Relaxed surfaces of HfSc3Cu8 (P4/mmm)

Miller indices refer to the conventional cell with roughly a = 4.6 Å, c = 8.4 Å. A slab's termination, or an adsorbate's site, needn't be the most stable one. Unless it was free, the lattice is the bulk crystal's, which may come from another functional.

A (100) slab (24 Cu, 3 Hf and 9 Sc atoms), relaxed in r2SCAN with the first 12 atoms held:
36
Lattice="4.6382 0 0 0 8.2733 0 0 0 26.5956" pbc="T T F"
Hf 0 0 12.138
Cu 2.319 1.43 12.138
Cu 0 2.686 12.138
Sc 2.319 4.137 12.138
Cu 0 5.587 12.138
Cu 2.319 6.844 12.138
Sc 2.319 0 14.457
Cu 0 1.43 14.457
Cu 2.319 2.698 14.457
Sc 0 4.137 14.457
Cu 2.319 5.575 14.457
Cu 0 6.844 14.457
Sc 2.319 4.137 7.324
Hf 0 0 7.457
Cu 2.319 1.388 7.608
Cu 0 2.69 7.634
Cu 0 5.584 7.634
Cu 2.319 6.885 7.608
Cu 2.319 2.751 9.741
Cu 2.319 5.522 9.741
Sc 2.319 0 9.827
Cu 0 1.39 9.806
Sc 0 4.137 9.824
Cu 0 6.883 9.806
Hf 0 0 16.778
Cu 2.319 1.382 16.828
Cu 0 2.737 16.804
Sc 2.319 4.137 16.765
Cu 0 5.536 16.804
Cu 2.319 6.891 16.828
Cu 0 1.422 18.951
Cu 2.319 2.724 18.965
Cu 2.319 5.549 18.965
Cu 0 6.851 18.951
Sc 0 4.137 19.242
Sc 2.319 0 19.256

A (201) slab (40 Cu, 5 Hf and 15 Sc atoms), relaxed in r2SCAN with the first 24 atoms held:
60
Lattice="4.6382 0 0 0 17.1844 0 0 0 25.8261" pbc="T T F"
Cu 0 1.335 10.844
Cu 2.319 9.938 10.847
Sc 2.319 2.731 11.235
Sc 0 11.323 11.235
Cu 0 4.128 11.627
Cu 2.319 12.709 11.624
Cu 2.319 5.338 11.966
Cu 0 13.93 11.966
Hf 0 6.714 12.352
Sc 2.319 15.306 12.352
Cu 2.319 8.091 12.738
Cu 0 16.683 12.738
Cu 2.319 0.72 13.08
Cu 0 9.301 13.077
Sc 0 2.105 13.468
Sc 2.319 10.697 13.468
Cu 2.319 3.49 13.857
Cu 0 12.094 13.86
Cu 0 4.712 14.199
Cu 2.319 13.304 14.199
Sc 2.319 6.088 14.585
Hf 0 14.681 14.585
Cu 0 7.465 14.971
Cu 2.319 16.057 14.971
Cu 2.319 6.524 7.848
Cu 0 15.044 7.819
Sc 2.319 16.589 7.842
Hf 0 7.997 7.948
Cu 0 0.709 8.41
Cu 2.319 9.286 8.376
Cu 2.319 1.953 8.728
Cu 0 10.519 8.727
Sc 0 3.398 8.875
Sc 2.319 11.976 8.871
Cu 2.319 4.674 9.434
Cu 0 13.259 9.458
Cu 2.319 14.572 9.645
Cu 0 5.978 9.655
Hf 0 15.912 10.134
Sc 2.319 7.331 10.165
Cu 2.319 0.095 10.466
Cu 0 8.69 10.507
Cu 0 0.122 15.325
Cu 2.319 8.707 15.35
Sc 2.319 1.498 15.657
Sc 0 10.074 15.657
Cu 0 2.869 16.186
Cu 2.319 11.426 16.191
Cu 2.319 4.177 16.393
Cu 0 12.746 16.355
Hf 0 5.455 16.853
Sc 2.319 14.021 16.954
Cu 2.319 6.834 17.1
Cu 0 15.483 17.068
Cu 0 8.074 17.427
Cu 2.319 16.716 17.422
Sc 0 0.839 17.958
Cu 2.319 2.341 17.962
Sc 2.319 9.385 17.969
Cu 0 10.911 17.955

A (101) slab (24 Cu, 3 Hf and 9 Sc atoms), relaxed in r2SCAN with the first 16 atoms held:
36
Lattice="4.6382 0 0 0 9.4848 0 0 0 26.5273" pbc="T T F"
Cu 0 2.605 10.936
Cu 0 7.329 10.926
Cu 2.319 8.436 11.546
Cu 2.319 3.701 11.55
Sc 0 0.206 12.249
Hf 0 4.948 12.249
Cu 2.319 6.195 12.948
Cu 2.319 1.461 12.953
Cu 0 2.567 13.573
Cu 0 7.291 13.563
Sc 2.319 3.814 14.272
Sc 2.319 8.557 14.272
Cu 0 0.337 14.982
Cu 0 5.061 14.971
Cu 2.319 1.433 15.596
Cu 2.319 6.168 15.592
Cu 2.319 1.058 7.823
Cu 2.319 5.833 7.822
Sc 0 2.542 8.174
Hf 0 7.254 8.252
Cu 2.319 3.667 8.935
Cu 2.319 8.394 8.915
Cu 0 0.123 9.428
Cu 0 4.879 9.437
Sc 2.319 1.325 10.261
Sc 2.319 6.066 10.261
Hf 0 2.696 16.287
Sc 0 7.44 16.251
Cu 2.319 3.867 17.085
Cu 2.319 8.623 17.092
Cu 0 0.372 17.559
Cu 0 5.106 17.555
Sc 2.319 6.218 18.342
Sc 2.319 1.475 18.368
Cu 0 2.995 18.739
Cu 0 7.71 18.685

A (001) slab (16 Cu, 2 Hf and 6 Sc atoms), relaxed in r2SCAN with the first 8 atoms held:
24
Lattice="4.6382 0 0 0 4.6382 0 0 0 30.108" pbc="T T F"
Cu 0 0 12.884
Cu 2.319 2.319 12.896
Sc 2.319 0 14.335
Sc 0 2.319 14.335
Cu 0 0 15.785
Cu 2.319 2.319 15.773
Cu 2.319 0 17.042
Cu 0 2.319 17.042
Cu 0 0 7.664
Cu 2.319 2.319 7.675
Cu 2.319 0 8.677
Cu 0 2.319 8.677
Hf 0 0 10.19
Sc 2.319 2.319 10.188
Cu 2.319 0 11.63
Cu 0 2.319 11.63
Hf 0 0 18.46
Sc 2.319 2.319 18.464
Cu 2.319 0 19.909
Cu 0 2.319 19.909
Cu 0 0 21.171
Cu 2.319 2.319 21.191
Sc 2.319 0 22.545
Sc 0 2.319 22.545
